Relaxed point defects in Bi3Te2S (P-3m1)

Each is one defect in a periodic cell, named by the atoms that it adds and removes. Nearby atoms may have rearranged, and its site needn't be the most stable one. Unless it was free, the lattice is the bulk crystal's, which may come from another functional.

One interstitial Br atom (Bi42BrS14Te28, charge -1), relaxed in r2SCAN+rVV10:
85
Lattice="8.6349 7.478 0 10.7936 -3.739 0 -4.3175 0 -24.0447" pbc="T T T"
S 2.206 -1.216 -22.619
S -0.021 2.477 -22.617
S 8.648 2.488 -22.642
S 4.312 2.56 -22.615
S 12.786 2.458 -22.505
S 6.415 -1 -22.44
S 6.735 6.069 -22.424
Bi 2.071 3.72 -21.382
Bi 10.732 3.744 -21.366
Bi 0.092 -0.051 -21.342
Bi 8.636 0.044 -21.349
Bi 4.294 0.145 -21.342
Bi 6.541 3.696 -21.332
Bi 15.014 3.762 -21.293
Te 4.309 -2.48 -19.301
Te 8.629 -2.495 -19.295
Te 4.315 5.001 -19.312
Te 6.505 1.236 -19.196
Te 2.153 1.3 -19.184
Te 10.797 1.278 -19.247
Te 8.638 4.982 -19.204
Bi 6.488 -1.253 -17.251
Bi 6.456 6.234 -17.255
Bi 2.156 -1.239 -17.204
Bi -0.032 2.511 -17.236
Bi 4.323 2.511 -17.205
Bi 8.636 2.503 -17.193
Bi 12.962 2.505 -17.248
Te -0.02 -0.022 -15.461
Te 4.337 -0.019 -15.455
Te 2.149 3.746 -15.455
Te 8.61 -0.026 -15.437
Te 6.481 3.749 -15.436
Te 10.817 3.727 -15.443
Te 15.11 3.715 -15.448
Bi 8.654 -2.486 -12.877
Bi 2.171 1.248 -12.883
Bi 6.482 1.261 -12.879
Bi 10.789 1.256 -12.871
Bi 4.307 4.99 -12.875
Bi 8.628 4.994 -12.864
Bi 12.959 4.994 -12.872
Bi 2.155 -1.261 -11.171
Bi 6.486 -1.255 -11.181
Bi 10.811 -1.26 -11.172
Bi 4.32 2.479 -11.172
Bi 8.633 2.483 -11.162
Bi 12.944 2.486 -11.165
Bi 6.46 6.22 -11.165
Te 0.004 -0.01 -8.602
Te 4.3 0.018 -8.606
Te 8.644 -0.015 -8.617
Te 12.937 -0.013 -8.597
Te 6.5 3.757 -8.598
Te 10.783 3.759 -8.586
Te 15.117 3.783 -8.59
Bi 6.483 1.226 -6.854
Bi 15.111 1.229 -6.856
Bi 8.655 -2.501 -6.804
Bi 2.147 1.214 -6.796
Bi 10.777 1.224 -6.832
Bi 8.64 4.98 -6.784
Bi 12.942 4.994 -6.809
Te 4.314 2.467 -4.86
Te 12.933 2.491 -4.858
Te 6.518 -1.259 -4.834
Te 8.615 2.466 -4.804
Te 6.457 6.217 -4.752
Te 10.79 -1.273 -4.737
Te 10.776 6.218 -4.741
Bi -0.088 -0.044 -2.755
Bi 4.406 0.017 -2.72
Bi 8.632 0.003 -2.672
Bi 13.074 0.046 -2.707
Bi 10.794 3.632 -2.677
Bi 6.465 3.651 -2.704
Bi 15.015 3.768 -2.682
S 2.446 1.389 -1.638
S 8.581 4.758 -1.583
S 8.461 -2.458 -1.549
S 6.495 1.219 -1.402
S 10.815 1.192 -1.427
S 15.14 1.268 -1.426
S 12.912 4.964 -1.425
Br 0.284 0.043 -0.003

One interstitial Br atom (Bi42BrS14Te28, charge +1), relaxed in r2SCAN+rVV10:
85
Lattice="8.6349 7.478 0 10.7936 -3.739 0 -4.3175 0 -24.0447" pbc="T T T"
S 6.479 -1.257 -22.929
S 2.17 -1.228 -22.939
S 0.006 2.511 -22.924
S 4.33 2.489 -22.92
S 8.637 2.49 -22.93
S 12.964 2.48 -22.93
S 6.499 6.232 -22.932
Bi 0 0 -21.709
Bi 4.316 -0.012 -21.708
Bi 8.631 -0.003 -21.707
Bi 2.157 3.737 -21.699
Bi 6.472 3.737 -21.702
Bi 10.788 3.738 -21.712
Bi 15.11 3.732 -21.707
Te 4.364 -2.537 -19.66
Te 10.772 1.23 -19.665
Te 8.653 5.002 -19.654
Te 8.653 -2.514 -19.6
Te 2.2 1.227 -19.613
Te 6.492 1.252 -19.607
Te 4.325 4.964 -19.611
Bi 2.204 -1.283 -17.608
Bi 6.475 -1.26 -17.59
Bi 0.036 2.47 -17.59
Bi 4.336 2.468 -17.552
Bi 8.656 2.494 -17.578
Bi 12.926 2.45 -17.589
Bi 6.485 6.191 -17.577
Te 0.091 -0.084 -15.884
Te 8.66 0.019 -15.877
Te 15.038 3.659 -15.878
Te 4.316 -0.039 -15.779
Te 2.18 3.704 -15.771
Te 6.497 3.682 -15.769
Te 10.81 3.707 -15.758
Br 8.635 -2.575 -13.756
Bi 10.802 1.251 -13.059
Bi 6.572 1.145 -13.037
Bi 2.066 1.264 -13.006
Bi 4.422 5.103 -13.002
Bi 8.56 5.065 -12.922
Bi 12.986 5.054 -12.934
Bi 4.357 2.461 -11.426
Bi 8.66 2.477 -11.299
Bi 12.975 2.473 -11.298
Bi 2.126 -1.229 -11.237
Bi 8.651 -2.421 -11.115
Bi 11.264 -0.895 -10.975
Bi 6.017 -0.957 -10.89
Bi 6.447 5.761 -10.865
Te 10.783 3.762 -8.382
Te -0.001 0.037 -8.328
Te 8.613 0.043 -8.336
Te 4.209 0.083 -8.265
Te 13.025 0.075 -8.263
Te 6.452 3.682 -8.279
Te 15.071 3.758 -8.322
Bi 8.613 -2.482 -6.556
Bi 10.793 1.279 -6.57
Bi 8.634 4.972 -6.576
Bi 12.9 5.001 -6.563
Bi 6.449 1.205 -6.499
Bi 2.103 1.302 -6.484
Bi 15.143 1.271 -6.471
Te 6.449 -1.278 -4.501
Te 10.732 -1.227 -4.49
Te 4.299 2.481 -4.493
Te 8.618 2.48 -4.518
Te 12.933 2.496 -4.525
Te 10.756 6.235 -4.515
Te 6.509 6.255 -4.508
Bi -0.004 0.004 -2.411
Bi 4.306 -0.011 -2.419
Bi 8.625 -0.002 -2.42
Bi 12.944 -0.005 -2.418
Bi 6.481 3.734 -2.422
Bi 10.793 3.736 -2.413
Bi 15.113 3.718 -2.429
S 8.607 -2.512 -1.208
S 2.153 1.247 -1.204
S 6.448 1.246 -1.213
S 10.78 1.235 -1.207
S 15.101 1.232 -1.209
S 8.631 4.966 -1.205
S 12.946 4.954 -1.206

One interstitial Br atom (Bi42BrS14Te28, atomic moments summing to 0.6 μB), loosely relaxed in r2SCAN+rVV10:
85
Lattice="8.6349 7.478 0 10.7936 -3.739 0 -4.3175 0 -24.0447" pbc="T T T"
S 6.425 1.161 -23.244
Br 6.502 -1.892 -22.881
S 2.071 -1.184 -22.747
S -0.058 2.571 -22.719
S 3.845 2.701 -22.71
S 9 2.733 -22.72
S 6.436 6.153 -22.724
S 12.936 2.458 -22.649
Bi 6.502 3.619 -21.741
Bi 4.064 0.288 -21.606
Bi 8.709 0.284 -21.594
Bi -0.131 0.027 -21.463
Bi 1.908 3.8 -21.353
Bi 10.919 3.937 -21.382
Bi 15.086 3.378 -21.269
Te 8.55 4.979 -19.471
Te 8.612 -2.442 -19.4
Te 2.096 1.197 -19.412
Te 6.405 1.226 -19.447
Te 4.437 -2.422 -19.315
Te 10.593 1.331 -19.315
Te 4.327 4.751 -19.301
Bi 2.109 -1.319 -17.357
Bi 12.964 2.488 -17.366
Bi 6.423 6.247 -17.378
Bi 6.444 -1.204 -17.322
Bi -0.073 2.498 -17.286
Bi 8.487 2.487 -17.331
Bi 4.272 2.403 -17.211
Te -0.039 -0.047 -15.573
Te 10.726 3.664 -15.609
Te 15.086 3.72 -15.572
Te 4.25 -0.147 -15.489
Te 8.618 0.009 -15.499
Te 2.112 3.718 -15.521
Te 6.385 3.75 -15.507
Bi 8.622 -2.528 -12.874
Bi 2.144 1.21 -12.855
Bi 6.464 1.218 -12.865
Bi 8.619 4.937 -12.856
Bi 10.788 1.225 -12.821
Bi 12.924 4.922 -12.847
Bi 4.292 4.965 -12.835
Bi 6.453 -1.302 -11.159
Bi 2.138 -1.3 -11.14
Bi 10.768 -1.314 -11.137
Bi 4.3 2.438 -11.145
Bi 8.602 2.435 -11.128
Bi 12.941 2.439 -11.084
Bi 6.465 6.185 -11.142
Te 8.671 -0.062 -8.467
Te 4.321 -0.039 -8.469
Te 12.973 -0.012 -8.458
Te 6.481 3.705 -8.452
Te 10.778 3.688 -8.465
Te 0.02 -0.045 -8.445
Te 15.125 3.703 -8.445
Bi 8.683 -2.558 -6.664
Bi 2.165 1.196 -6.685
Bi 6.516 1.171 -6.713
Bi 10.808 1.169 -6.663
Bi 15.111 1.197 -6.664
Bi 8.629 4.896 -6.667
Bi 12.935 4.903 -6.717
Te 6.489 -1.349 -4.636
Te 10.814 -1.287 -4.586
Te 4.389 2.437 -4.624
Te 8.645 2.406 -4.596
Te 12.921 2.422 -4.604
Te 10.765 6.202 -4.62
Te 6.49 6.169 -4.548
Bi 8.463 -0.195 -2.571
Bi 13.169 -0.176 -2.579
Bi 4.349 -0.085 -2.564
Bi 10.806 3.851 -2.562
Bi 0.004 -0.035 -2.505
Bi 15.086 3.607 -2.526
Bi 6.561 3.661 -2.502
S 8.541 -2.612 -1.307
S 6.446 1.118 -1.296
S 15.186 1.15 -1.28
S 2.287 1.163 -1.323
S 8.669 4.978 -1.277
S 12.925 4.97 -1.295
S 10.804 1.155 -1.242
